Relaxed surfaces of BiCuOSe (P4/nmm)

Miller indices refer to the conventional cell with roughly a = 4.0 Å, c = 9.1 Å. A slab's termination, or an adsorbate's site, needn't be the most stable one. Unless it was free, the lattice is the bulk crystal's, which may come from another functional.

A (102) slab (8 Bi, 8 Cu, 8 O and 8 Se atoms), relaxed in r2SCAN:
32
Lattice="3.9165 0 0 0 11.9578 0 0 0 24.8173" pbc="T T F"
O 0.979 1.538 7.407
Se 0.979 4.985 7.553
Cu 0.979 7.342 7.951
Bi 0.979 11.381 7.972
Bi 2.937 2.496 8.196
Se 2.937 8.675 8.236
O 2.937 0.228 8.746
Cu 2.937 5.931 8.708
Cu 0.979 4.88 10.022
O 0.979 10.935 10.16
Se 0.979 2.486 10.678
Bi 0.979 8.663 10.774
Bi 2.937 11.786 11.124
Se 2.937 6.109 11.234
Cu 2.937 3.688 11.651
O 2.937 9.636 11.66
Cu 0.979 2.27 13.166
O 0.979 8.28 13.158
Se 0.979 11.807 13.583
Bi 0.979 6.13 13.694
Bi 2.937 9.252 14.043
Se 2.937 3.471 14.139
O 2.937 6.981 14.657
Cu 2.937 1.078 14.795
Cu 0.979 0.027 16.109
O 0.979 5.73 16.072
Bi 0.979 3.461 16.622
Se 0.979 9.24 16.581
Bi 2.937 6.534 16.845
Cu 2.937 10.573 16.866
Se 2.937 0.973 17.265
O 2.937 4.419 17.411

A (101) slab (6 Bi, 6 Cu, 6 O and 6 Se atoms), relaxed in r2SCAN:
24
Lattice="3.9165 0 0 0 9.8475 0 0 0 24.4413" pbc="T T F"
Bi 0.979 2.43 7.404
O 2.937 3.557 7.695
Se 2.937 0.179 8.123
Cu 0.979 8.67 8.384
Se 0.979 6.356 8.809
O 0.979 2.893 9.471
Cu 2.937 7.617 9.68
Bi 2.937 4.179 9.811
Bi 0.979 0.97 10.946
O 2.937 2.169 11.317
Cu 0.979 7.08 11.258
Se 2.937 8.556 11.951
Se 0.979 4.908 12.49
O 0.979 1.448 13.125
Cu 2.937 6.384 13.183
Bi 2.937 2.647 13.495
Bi 0.979 9.286 14.631
Cu 0.979 5.848 14.761
O 2.937 0.724 14.97
Se 2.937 7.109 15.633
Cu 2.937 4.795 16.057
Se 0.979 3.438 16.318
O 0.979 0.06 16.746
Bi 2.937 1.187 17.037

A (100) slab (6 Bi, 6 Cu, 6 O and 6 Se atoms), relaxed in r2SCAN:
24
Lattice="3.9165 0 0 0 9.0352 0 0 0 24.2511" pbc="T T F"
Se 2.937 7.362 7.12
O 0.979 4.333 7.239
Bi 2.937 3.181 7.415
Cu 0.979 8.571 7.716
Bi 0.979 5.765 8.886
Se 0.979 1.511 9.038
O 2.937 4.418 9.149
Cu 2.937 8.795 9.231
Cu 0.979 9.019 11.08
Bi 2.937 3.293 11.249
O 0.979 4.483 11.177
Se 2.937 7.48 11.234
Se 0.979 1.555 13.017
Bi 0.979 5.742 13.003
O 2.937 4.552 13.074
Cu 2.937 0.016 13.171
Cu 0.979 0.24 15.02
O 0.979 4.618 15.102
Se 2.937 7.524 15.214
Bi 2.937 3.271 15.365
Cu 2.937 0.465 16.536
Bi 0.979 5.854 16.836
O 2.937 4.702 17.012
Se 0.979 1.674 17.132

A (201) slab (12 Bi, 12 Cu, 12 O and 12 Se atoms), relaxed in r2SCAN:
48
Lattice="3.9165 0 0 0 18.49 0 0 0 25.9428" pbc="T T F"
Se 2.937 0.852 7.578
Cu 0.979 18.062 7.953
Bi 0.979 11.838 8.069
O 2.937 12.993 8.149
O 0.979 3.802 8.166
Bi 2.937 4.885 8.551
Se 0.979 15.813 8.8
Se 2.937 9.693 9.057
Cu 2.937 17.418 9.328
Bi 0.979 2.095 9.56
Cu 0.979 8.447 9.564
O 0.979 12.584 10.036
O 2.937 3.418 10.062
Bi 2.937 14.005 10.098
Se 0.979 6.304 10.483
Cu 0.979 16.998 10.983
Cu 2.937 7.791 11.104
Se 2.937 0.03 11.53
Bi 0.979 11.015 11.838
O 0.979 2.969 12.049
O 2.937 12.195 12.037
Bi 2.937 4.127 12.362
Se 0.979 15.101 12.726
Cu 0.979 7.417 12.951
Cu 2.937 16.585 12.992
Se 2.937 8.901 13.217
Bi 0.979 1.385 13.581
O 2.937 2.543 13.893
O 0.979 11.807 13.906
Bi 2.937 12.987 14.105
Se 0.979 5.481 14.412
Cu 0.979 16.211 14.839
Cu 2.937 7.003 14.96
Se 2.937 17.698 15.46
Bi 0.979 9.997 15.845
O 0.979 2.094 15.881
O 2.937 11.418 15.906
Bi 2.937 3.417 16.383
Cu 2.937 15.555 16.378
Cu 0.979 6.584 16.615
Se 0.979 14.309 16.885
Se 2.937 8.188 17.142
Bi 0.979 0.627 17.392
O 2.937 1.71 17.777
O 0.979 11.009 17.794
Bi 2.937 12.164 17.874
Cu 2.937 5.94 17.99
Se 0.979 4.66 18.365
